Relaxed structures from a DFT study of a free-standing 0.73 nm thick (111) film of W (Im-3m); 8 atomic layers

They can include metastable forms, forms that only their symmetry keeps from distorting, and reference structures, such as a clean host or a free molecule. Many lattices were held, and may come from another functional.

A film (8 W atoms), relaxed in PBEsol:
8
Lattice="4.487 0 0 2.2435 3.8859 0 0 0 21.4" pbc="T T F"
W 2.244 1.295 7.774
W 0 0 8.489
W 4.487 2.591 9.185
W 2.244 1.295 10.277
W 0 0 11.123
W 4.487 2.591 12.215
W 2.244 1.295 12.911
W 0 0 13.626

A film (8 W atoms), relaxed in r2SCAN:
8
Lattice="4.487 0 0 2.2435 3.8859 0 0 0 21.4" pbc="T T F"
W 2.244 1.295 7.749
W 0 0 8.474
W 4.487 2.591 9.18
W 2.244 1.295 10.267
W 0 0 11.133
W 4.487 2.591 12.22
W 2.244 1.295 12.926
W 0 0 13.651

A film (8 W atoms, net moment 1 μB), relaxed in r2SCAN:
8
Lattice="4.487 0 0 2.2435 3.8859 0 0 0 21.4" pbc="T T F"
W 2.244 1.295 7.74
W 0 0 8.476
W 4.487 2.591 9.203
W 2.244 1.295 10.262
W 0 0 11.138
W 4.487 2.591 12.197
W 2.244 1.295 12.924
W 0 0 13.66
